Relaxed structures from a DFT study of AuMe3(PMe3) adsorbed on hydroxylated α-Al2O3(0001), with 15.3 bridging OH per nm²

They can include metastable forms and reference structures, such as a clean host or a free molecule. Learned potentials proposed many of the starting structures, and made any amorphous part.

The free adsorbate (AuC6H18P), relaxed in r2SCAN+rVV10:
26
AuC6H18P
Au 0.21 0.94 -0.672
C -1.358 1.97 0.322
H -1.855 1.426 1.13
H -2.116 2.242 -0.416
H -0.955 2.896 0.739
C 0.512 2.645 -1.812
H -0.193 3.432 -1.55
H 0.4 2.383 -2.865
H 1.533 2.994 -1.651
C 1.798 0.035 -1.741
H 2.604 -0.259 -1.063
H 1.456 -0.862 -2.264
H 2.208 0.724 -2.479
C 0.059 -0.643 2.407
P -0.168 -0.947 0.629
C 0.849 -2.421 0.324
C -1.867 -1.582 0.504
H -0.576 0.187 2.714
H -0.187 -1.53 2.994
H 1.097 -0.366 2.592
H 1.902 -2.171 0.457
H 0.712 -2.751 -0.705
H 0.579 -3.231 1.004
H -2.024 -2.425 1.178
H -2.054 -1.901 -0.521
H -2.568 -0.784 0.745

A slab (Al49AuC6H39O84P), relaxed in r2SCAN+rVV10 with the first 35 atoms held:
180
Lattice="12.5758 0 0 -6.2879 10.891 0 0 0 31" pbc="T T F"
Al 0.001 0 5
Al 8.085 1.556 5
Al 3.594 3.112 5
Al -0.897 4.668 5
Al 7.187 6.224 5
Al 2.696 7.78 5
Al -1.796 9.335 5
O 11.002 0.59 5.137
O 1.299 1.069 5.137
O 3.871 1.453 5.137
O 6.511 2.146 5.137
O 9.383 2.625 5.137
O -0.621 3.009 5.137
O 2.019 3.702 5.137
O 4.892 4.181 5.137
O 7.464 4.565 5.137
O -2.472 5.258 5.137
O 0.401 5.737 5.137
O 2.972 6.121 5.137
O 5.612 6.814 5.137
O -4.091 7.293 5.137
O -1.519 7.677 5.137
O 1.121 8.369 5.137
O 3.994 8.848 5.137
O 6.565 9.233 5.137
O -3.37 9.925 5.137
O -0.498 10.404 5.137
O 2.074 10.789 5.137
Al 5.391 1.038 6.002
Al 0.899 2.594 6.002
Al 8.984 4.149 6.002
Al 4.492 5.705 6.002
Al 0.001 7.261 6.002
Al -4.49 8.817 6.002
Al 3.594 10.373 6.002
Al 2.696 0.519 6.281
Al 10.78 2.074 6.28
Al 6.288 3.631 6.282
Al 1.797 5.186 6.28
Al -2.694 6.743 6.281
Al 5.391 8.298 6.281
Al 0.898 9.856 6.281
O 4.274 0.066 7.281
O 6.788 0.56 7.277
O 9.599 0.933 7.278
O -0.214 1.619 7.279
O 2.297 2.116 7.276
O 5.106 2.491 7.278
O 7.869 3.178 7.281
O 10.381 3.67 7.276
O 0.614 4.045 7.278
O 3.376 4.736 7.282
O 5.89 5.228 7.278
O 8.699 5.601 7.28
O -1.114 6.287 7.279
O 1.398 6.783 7.282
O 4.206 7.156 7.281
O 6.971 7.844 7.282
O -3.089 8.338 7.281
O -0.283 8.711 7.279
O 2.478 9.401 7.28
O 4.994 9.893 7.277
O -4.772 10.265 7.28
Al -0.899 4.664 8.145
Al 2.695 7.782 8.148
Al -6.283 10.887 8.149
Al 8.084 1.554 8.155
Al 3.594 3.111 8.152
Al 7.187 6.221 8.152
Al -1.794 9.338 8.155
Al 5.387 1.044 8.616
Al 0.899 2.588 8.611
Al 8.976 4.146 8.61
Al 4.486 5.707 8.613
Al 0 7.263 8.607
Al -4.486 8.817 8.613
Al 3.592 10.376 8.608
O 8.364 0.129 9.457
O 11.192 0.47 9.463
O 1.119 0.957 9.465
O 3.866 1.679 9.461
O 6.697 2.042 9.466
O 9.2 2.52 9.467
O -0.629 3.222 9.455
O 2.202 3.595 9.458
O 4.7 4.082 9.468
O 7.461 4.791 9.465
O -2.291 5.138 9.467
O 0.204 5.631 9.469
O 2.961 6.351 9.474
O 5.795 6.703 9.469
O 8.303 7.188 9.47
O -1.512 7.887 9.467
O 1.301 8.265 9.475
O 3.813 8.743 9.458
O 6.571 9.451 9.468
O -3.182 9.8 9.482
O -0.684 10.3 9.461
Al 2.709 0.513 10.402
Al 10.781 2.054 10.385
Al 6.285 3.633 10.396
Al 1.786 5.186 10.374
Al -2.688 6.734 10.377
Al 5.392 8.294 10.388
Al 0.904 9.889 10.395
Al 12.566 0.011 10.717
Al 8.069 1.591 10.734
Al 3.565 3.142 10.724
Al -0.937 4.644 10.714
Al 7.168 6.242 10.723
Al 2.684 7.82 10.71
Al -1.784 9.341 10.729
O 0.622 4.231 11.539
O 6.924 0.478 11.586
H 4.833 0.596 11.641
O 9.61 1.087 11.561
O -0.414 1.534 11.618
O 2.438 2.008 11.592
H 0.351 2.134 11.631
O 5.107 2.677 11.558
O 7.664 3.112 11.63
O 10.524 3.526 11.609
O 3.144 4.679 11.622
O 6.036 5.124 11.609
O 8.712 5.77 11.569
O -1.33 6.155 11.649
O 1.486 6.732 11.617
O 4.203 7.323 11.574
O 6.767 7.768 11.626
O -2.885 8.199 11.635
H 7.497 8.408 11.623
O -0.246 9.001 11.637
O 2.291 9.339 11.607
O 5.145 9.776 11.606
H 3.038 9.961 11.639
O -4.766 10.438 11.6
O -2.206 10.87 11.617
H 8.412 3.731 11.653
H 3.902 5.287 11.655
H -0.479 6.611 11.658
H 0.186 8.169 11.854
H 7.185 0.115 12.435
H -1.671 3.249 12.446
H 6.398 4.826 12.446
H -2.405 7.868 12.4
H 5.525 9.514 12.448
H 9.784 1.307 12.476
H 2.752 1.789 12.477
H 5.261 2.844 12.488
H 0.83 4.276 12.472
H 8.869 6.042 12.473
H 1.847 6.42 12.453
H 4.358 7.607 12.475
H -4.663 10.802 12.485
H -4.167 8.61 13.544
H -1.453 9.832 13.697
H 12.274 0.45 14.043
H 4.692 1.473 14.006
H 1.959 3.712 14.012
H 0.318 2.978 14.122
H 4.013 3.083 14.368
C 1.292 3.082 14.602
C -4.151 8.551 14.632
C 4.072 2.044 14.701
C -1.537 9.686 14.776
Au 2.13 1.194 14.868
H -3.662 7.622 14.939
C 0.14 0.478 15.044
H 7.399 8.552 14.996
H -1.225 8.671 15.035
P -3.247 9.975 15.294
H -0.879 10.401 15.271
H 6.326 10.386 15.508
H -0.433 1.194 15.638
H 1.156 3.528 15.59
H 4.563 2.031 15.68
C -3.232 9.687 17.09
H -2.822 8.702 17.323
H -4.25 9.756 17.474
H -2.628 10.453 17.576

A slab (Al49AuC6H39O84P), relaxed in r2SCAN+rVV10 with the first 35 atoms held:
180
Lattice="12.5758 0 0 -6.2879 10.891 0 0 0 31" pbc="T T F"
Al 0.001 0 5
Al 8.085 1.556 5
Al 3.594 3.112 5
Al -0.897 4.668 5
Al 7.187 6.224 5
Al 2.696 7.78 5
Al -1.796 9.335 5
O 11.002 0.59 5.137
O 1.299 1.069 5.137
O 3.871 1.453 5.137
O 6.511 2.146 5.137
O 9.383 2.625 5.137
O -0.621 3.009 5.137
O 2.019 3.702 5.137
O 4.892 4.181 5.137
O 7.464 4.565 5.137
O -2.472 5.258 5.137
O 0.401 5.737 5.137
O 2.972 6.121 5.137
O 5.612 6.814 5.137
O -4.091 7.293 5.137
O -1.519 7.677 5.137
O 1.121 8.369 5.137
O 3.994 8.848 5.137
O 6.565 9.233 5.137
O -3.37 9.925 5.137
O -0.498 10.404 5.137
O 2.074 10.789 5.137
Al 5.391 1.038 6.002
Al 0.899 2.594 6.002
Al 8.984 4.149 6.002
Al 4.492 5.705 6.002
Al 0.001 7.261 6.002
Al -4.49 8.817 6.002
Al 3.594 10.373 6.002
Al 2.695 0.521 6.281
Al 10.78 2.075 6.281
Al 6.288 3.63 6.281
Al 1.797 5.187 6.281
Al -2.694 6.741 6.28
Al 5.39 8.299 6.281
Al 0.9 9.854 6.281
O 4.274 0.066 7.279
O 6.79 0.557 7.276
O 9.601 0.931 7.28
O -0.217 1.623 7.281
O 2.296 2.116 7.275
O 5.107 2.488 7.276
O 7.871 3.175 7.28
O 10.382 3.672 7.278
O 0.613 4.048 7.278
O 3.378 4.734 7.279
O 5.891 5.226 7.276
O 8.699 5.601 7.28
O -1.117 6.292 7.283
O 1.398 6.784 7.279
O 4.209 7.157 7.279
O 6.971 7.844 7.28
O -3.093 8.338 7.282
O -0.285 8.711 7.28
O 2.481 9.399 7.281
O 4.996 9.893 7.281
O -4.775 10.267 7.281
Al 7.184 6.22 8.147
Al -1.796 9.339 8.144
Al 0.002 0.003 8.155
Al 8.088 1.551 8.15
Al 3.594 3.111 8.152
Al -0.897 4.667 8.154
Al 2.697 7.777 8.153
Al 5.389 1.042 8.609
Al 0.897 2.6 8.613
Al 8.98 4.143 8.611
Al 4.486 5.702 8.611
Al -0.002 7.265 8.612
Al -4.493 8.819 8.608
Al 3.598 10.371 8.614
O 8.366 0.117 9.464
O 11.196 0.468 9.473
O 1.112 0.966 9.462
O 3.869 1.682 9.453
O 6.702 2.028 9.461
O 9.206 2.516 9.467
O -0.622 3.237 9.465
O 2.203 3.599 9.46
O 4.707 4.072 9.461
O 7.457 4.777 9.461
O -2.291 5.146 9.466
O 0.206 5.638 9.47
O 2.969 6.348 9.461
O 5.795 6.697 9.466
O 8.29 7.187 9.473
O -1.529 7.906 9.472
O 1.304 8.26 9.47
O 3.812 8.743 9.471
O 6.572 9.441 9.475
O -3.192 9.82 9.478
O -0.678 10.297 9.457
Al 2.699 0.557 10.395
Al 10.795 2.068 10.389
Al 6.286 3.605 10.398
Al 1.793 5.19 10.389
Al -2.705 6.741 10.367
Al 5.395 8.289 10.391
Al 0.908 9.853 10.393
Al 0.008 0.004 10.73
Al 8.076 1.569 10.72
Al 3.577 3.148 10.727
Al -0.925 4.699 10.731
Al 7.146 6.195 10.715
Al 2.675 7.8 10.725
Al -1.801 9.376 10.702
O 8.708 5.777 11.55
O 4.088 0.003 11.606
O 6.935 0.444 11.589
H 4.828 0.634 11.637
O 9.617 1.092 11.569
O -0.404 1.54 11.618
O 2.43 2.036 11.578
H 0.355 2.148 11.63
O 5.111 2.64 11.556
O 7.667 3.083 11.629
O -2.038 3.556 11.62
H 8.418 3.698 11.65
O 0.615 4.234 11.57
O 3.17 4.673 11.613
O 6.017 5.083 11.584
H 3.919 5.293 11.625
O -1.349 6.239 11.623
O 1.541 6.677 11.606
H -0.588 6.845 11.65
O 4.217 7.323 11.57
O -3 8.284 11.615
O -0.289 8.879 11.576
O 2.271 9.318 11.631
O 5.179 9.763 11.624
O -4.738 10.549 11.639
O 6.747 7.697 11.663
H 7.596 8.151 11.696
H 3.011 9.948 11.663
H -4.334 9.685 11.77
H -1.626 3.267 12.439
H 1.906 6.387 12.445
H -2.612 7.962 12.435
H 7.245 0.219 12.469
H 9.769 1.356 12.476
H 2.709 1.745 12.451
H 5.256 2.813 12.489
H 0.815 4.439 12.484
H 6.286 4.834 12.471
H 8.909 5.899 12.476
H 4.376 7.575 12.479
H -0.111 9.146 12.478
H 5.58 9.489 12.452
H -2.989 9.945 13.57
H 0.696 0.632 13.682
H 4.543 4.713 13.845
H 5.432 0.402 13.986
H 1.399 3.26 14.081
H 6.022 3.855 14.406
H 6.447 1.735 14.567
C 4.976 4.085 14.623
H 2.381 4.647 14.607
C -3.18 9.81 14.636
C 0.758 0.552 14.769
C 5.553 1.147 14.776
Au 3.816 2.37 14.838
C 2.1 3.619 14.841
H -3.91 9.013 14.796
H -2.242 9.558 15.131
H -6.045 10.535 15.095
H 0.275 1.422 15.215
P 2.493 0.494 15.282
H 4.928 4.622 15.574
H 5.701 0.624 15.727
H 1.589 3.606 15.809
C 2.409 0.245 17.082
H -4.471 10.251 17.324
H 3.417 0.126 17.48
H 1.955 1.121 17.548

A slab (Al49AuC6H39O84P), relaxed in r2SCAN+rVV10 with the first 35 atoms held:
180
Lattice="12.5758 0 0 -6.2879 10.891 0 0 0 31" pbc="T T F"
Al 0.001 0 5
Al 8.085 1.556 5
Al 3.594 3.112 5
Al -0.897 4.668 5
Al 7.187 6.224 5
Al 2.696 7.78 5
Al -1.796 9.335 5
O 11.002 0.59 5.137
O 1.299 1.069 5.137
O 3.871 1.453 5.137
O 6.511 2.146 5.137
O 9.383 2.625 5.137
O -0.621 3.009 5.137
O 2.019 3.702 5.137
O 4.892 4.181 5.137
O 7.464 4.565 5.137
O -2.472 5.258 5.137
O 0.401 5.737 5.137
O 2.972 6.121 5.137
O 5.612 6.814 5.137
O -4.091 7.293 5.137
O -1.519 7.677 5.137
O 1.121 8.369 5.137
O 3.994 8.848 5.137
O 6.565 9.233 5.137
O -3.37 9.925 5.137
O -0.498 10.404 5.137
O 2.074 10.789 5.137
Al 5.391 1.038 6.002
Al 0.899 2.594 6.002
Al 8.984 4.149 6.002
Al 4.492 5.705 6.002
Al 0.001 7.261 6.002
Al -4.49 8.817 6.002
Al 3.594 10.373 6.002
Al 2.695 0.519 6.281
Al 10.781 2.075 6.281
Al 6.287 3.633 6.281
Al 1.798 5.186 6.281
Al -2.694 6.742 6.28
Al 5.391 8.299 6.282
Al 0.898 9.853 6.28
O 4.276 0.065 7.28
O 6.788 0.56 7.281
O 9.595 0.932 7.28
O -0.216 1.62 7.279
O 2.301 2.114 7.279
O 5.106 2.489 7.281
O 7.867 3.178 7.281
O 10.383 3.67 7.277
O 0.618 4.043 7.277
O 3.378 4.736 7.28
O 5.891 5.229 7.277
O 8.701 5.6 7.278
O -1.113 6.286 7.281
O 1.399 6.784 7.279
O 4.207 7.159 7.28
O 6.971 7.845 7.28
O -3.092 8.336 7.276
O -0.284 8.712 7.279
O 2.476 9.403 7.284
O 4.99 9.895 7.279
O -4.775 10.267 7.278
Al 8.084 1.558 8.146
Al -1.799 9.333 8.146
Al 3.595 3.115 8.157
Al -0.892 4.662 8.15
Al 7.188 6.223 8.153
Al 2.696 7.779 8.154
Al -6.286 10.889 8.152
Al 5.386 1.039 8.61
Al 0.905 2.59 8.614
Al 8.983 4.152 8.607
Al 4.489 5.711 8.613
Al -0.001 7.255 8.61
Al -4.498 8.816 8.612
Al 3.589 10.376 8.613
O 8.35 0.127 9.473
O 11.183 0.478 9.469
O 1.113 0.959 9.463
O 3.877 1.665 9.473
O 6.689 2.042 9.477
O 9.204 2.519 9.458
O -0.617 3.229 9.461
O 2.214 3.584 9.464
O 4.707 4.079 9.462
O 7.467 4.797 9.457
O -2.283 5.137 9.467
O 0.22 5.627 9.466
O 2.971 6.35 9.465
O 5.796 6.708 9.468
O 8.302 7.187 9.467
O -1.523 7.889 9.459
O 1.299 8.259 9.468
O 3.8 8.75 9.472
O 6.559 9.455 9.462
O -3.188 9.805 9.464
O -0.691 10.298 9.469
Al 2.697 0.512 10.398
Al 10.79 2.071 10.385
Al 6.291 3.666 10.388
Al 1.81 5.178 10.385
Al -2.692 6.72 10.387
Al 5.387 8.301 10.392
Al 0.884 9.854 10.378
Al 12.559 0.018 10.725
Al 8.08 1.596 10.705
Al 3.601 3.112 10.734
Al -0.907 4.679 10.723
Al 7.172 6.259 10.729
Al 2.663 7.812 10.729
Al -1.837 9.313 10.71
O 6.883 0.51 11.622
O 9.596 1.097 11.571
O -0.422 1.541 11.625
O 2.463 1.992 11.59
H 0.334 2.153 11.649
O 5.146 2.771 11.642
O 7.686 3.118 11.605
O -2.035 3.549 11.61
H 8.433 3.74 11.636
O 0.635 4.204 11.563
O 3.186 4.653 11.613
O 6.028 5.143 11.585
H 3.938 5.271 11.619
O 8.707 5.752 11.567
O -1.313 6.197 11.627
O 1.546 6.668 11.609
H -0.554 6.805 11.647
O 4.202 7.34 11.576
O 6.763 7.775 11.631
O -2.947 8.186 11.609
O -0.281 8.896 11.561
O 2.246 9.35 11.624
O 5.14 9.784 11.613
H 3.004 9.96 11.648
O -4.768 10.437 11.563
O -2.251 10.806 11.644
H 4.869 0.385 11.746
H 7.505 8.403 11.659
H 5.545 1.904 11.768
H 7.267 0.199 12.448
H -1.636 3.263 12.435
H 6.313 4.791 12.43
H 1.93 6.385 12.442
H -2.545 7.914 12.438
H 5.536 9.508 12.444
H 9.77 1.363 12.474
H 2.713 1.769 12.493
H 0.804 4.421 12.48
H 8.872 6.017 12.472
H 4.379 7.596 12.481
H -0.129 9.077 12.489
H -4.581 10.651 12.479
H 6.766 2.503 13.627
H 4.273 4.2 13.637
H -3.778 9.326 13.852
H -0.439 10.524 14.079
H 0.966 1.535 14.207
H 2.008 2.962 14.241
H -5.106 10.233 14.634
C 1.804 2.004 14.726
C 6.675 2.394 14.71
C 4.442 4.179 14.715
H -1.508 9.231 14.665
C -4.053 9.953 14.701
Au 3.496 0.717 14.788
C -1.163 10.25 14.852
H 7.08 1.428 15.015
H 5.214 4.901 14.989
P 4.939 2.511 15.219
H 7.252 3.189 15.189
H 3.511 4.445 15.217
H -3.897 9.381 15.618
H 1.493 2.2 15.758
H -0.645 10.261 15.816
C 5.05 2.631 17.033
H 5.692 3.463 17.33
H 5.455 1.701 17.434
H 4.053 2.778 17.449

A slab (Al49AuC6H39O84P), relaxed in r2SCAN+rVV10 with the first 35 atoms held:
180
Lattice="12.5758 0 0 -6.2879 10.891 0 0 0 31" pbc="T T F"
Al 0.001 0 5
Al 8.085 1.556 5
Al 3.594 3.112 5
Al -0.897 4.668 5
Al 7.187 6.224 5
Al 2.696 7.78 5
Al -1.796 9.335 5
O 11.002 0.59 5.137
O 1.299 1.069 5.137
O 3.871 1.453 5.137
O 6.511 2.146 5.137
O 9.383 2.625 5.137
O -0.621 3.009 5.137
O 2.019 3.702 5.137
O 4.892 4.181 5.137
O 7.464 4.565 5.137
O -2.472 5.258 5.137
O 0.401 5.737 5.137
O 2.972 6.121 5.137
O 5.612 6.814 5.137
O -4.091 7.293 5.137
O -1.519 7.677 5.137
O 1.121 8.369 5.137
O 3.994 8.848 5.137
O 6.565 9.233 5.137
O -3.37 9.925 5.137
O -0.498 10.404 5.137
O 2.074 10.789 5.137
Al 5.391 1.038 6.002
Al 0.899 2.594 6.002
Al 8.984 4.149 6.002
Al 4.492 5.705 6.002
Al 0.001 7.261 6.002
Al -4.49 8.817 6.002
Al 3.594 10.373 6.002
Al 2.694 0.521 6.28
Al 10.782 2.075 6.281
Al 6.289 3.632 6.281
Al 1.798 5.187 6.282
Al -2.695 6.741 6.281
Al 5.39 8.298 6.283
Al 0.899 9.853 6.279
O 4.274 0.067 7.277
O 6.791 0.556 7.278
O 9.598 0.93 7.28
O -0.215 1.622 7.278
O 2.3 2.119 7.274
O 5.11 2.49 7.275
O 7.872 3.174 7.284
O 10.381 3.669 7.28
O 0.614 4.047 7.276
O 3.38 4.738 7.278
O 5.892 5.228 7.276
O 8.698 5.6 7.281
O -1.118 6.289 7.283
O 1.396 6.782 7.28
O 4.207 7.16 7.282
O 6.97 7.844 7.282
O -3.094 8.338 7.28
O -0.287 8.71 7.279
O 2.479 9.4 7.282
O 4.995 9.892 7.282
O -4.776 10.266 7.279
Al 8.088 1.549 8.148
Al -1.799 9.337 8.142
Al 0.002 0.004 8.155
Al 3.597 3.117 8.151
Al -0.896 4.665 8.155
Al 7.184 6.221 8.151
Al 2.693 7.777 8.157
Al 5.389 1.044 8.604
Al 0.906 2.602 8.611
Al 8.981 4.141 8.613
Al 4.486 5.71 8.617
Al -0.009 7.258 8.613
Al -4.494 8.817 8.61
Al 3.598 10.368 8.61
O -0.686 10.296 9.449
O 8.366 0.107 9.477
O 11.195 0.472 9.462
O 1.124 0.965 9.453
O 3.878 1.69 9.451
O 6.706 2.026 9.461
O 9.211 2.504 9.477
O -0.62 3.236 9.454
O 2.21 3.606 9.453
O 4.716 4.077 9.46
O 7.46 4.777 9.465
O -2.294 5.14 9.469
O 0.202 5.633 9.47
O 2.969 6.353 9.47
O 5.789 6.702 9.475
O 8.291 7.185 9.471
O -1.537 7.903 9.47
O 1.297 8.258 9.464
O 3.798 8.752 9.482
O 6.578 9.441 9.48
O -3.191 9.822 9.472
Al 2.716 0.567 10.394
Al 10.819 2.064 10.369
Al 6.294 3.609 10.397
Al 1.79 5.19 10.4
Al -2.708 6.736 10.373
Al 5.384 8.307 10.42
Al 0.873 9.837 10.376
Al 8.078 1.558 10.712
Al 3.584 3.159 10.723
Al -0.929 4.69 10.735
Al 7.143 6.211 10.718
Al 2.67 7.8 10.733
Al -1.821 9.374 10.702
Al -6.225 10.883 10.728
O 4.101 0.011 11.6
O 6.922 0.444 11.582
H 4.851 0.63 11.625
O 9.62 1.03 11.61
O -0.404 1.521 11.592
O 2.43 2.047 11.556
H 0.344 2.141 11.648
O 5.117 2.648 11.56
O 7.687 3.068 11.631
O 10.534 3.526 11.611
H 8.436 3.687 11.646
O 0.613 4.226 11.559
O 3.176 4.676 11.611
O 6.034 5.078 11.604
O 8.703 5.777 11.556
O -1.356 6.228 11.625
O 1.522 6.68 11.591
H -0.589 6.827 11.649
O 4.202 7.362 11.601
O -3.008 8.286 11.625
O -0.316 8.867 11.562
O 5.225 9.786 11.637
O -4.698 10.553 11.634
H 3.913 5.308 11.657
O 6.724 7.702 11.651
O 2.191 9.296 11.658
H 2.793 10.041 11.743
H 4.432 10.33 11.701
H 7.539 8.2 11.75
H -4.288 9.695 11.786
H -2.61 7.986 12.448
H 7.201 0.211 12.469
H 9.744 1.433 12.474
H 2.634 1.779 12.456
H 5.237 2.874 12.483
H -1.655 3.288 12.46
H 0.82 4.325 12.491
H 6.379 4.82 12.462
H 8.902 5.935 12.478
H 1.809 6.415 12.468
H 4.397 7.719 12.47
H -0.112 9.1 12.467
H 6.283 10.366 13.602
H -3.186 10.446 13.67
H 2.427 5.096 13.915
H -0.93 2.125 14.014
H 4.075 1.916 14.133
H 4.047 3.679 14.362
H 0.696 5.291 14.372
H -0.928 3.835 14.539
C 1.651 4.829 14.634
C 3.677 2.728 14.749
C -3.368 10.346 14.742
C 6.336 10.393 14.691
C -0.568 2.829 14.768
Au 1.55 2.751 14.775
H -3.546 9.298 14.996
H 6.402 9.371 15.072
H 5.429 10.862 15.074
P 1.486 0.454 15.229
H -2.487 10.701 15.277
H 1.947 5.191 15.622
H -0.987 2.539 15.737
H 4.067 2.591 15.763
C 1.458 0.285 17.043
H -4.843 10.123 17.333
H 0.569 0.778 17.438
H 2.337 0.768 17.47
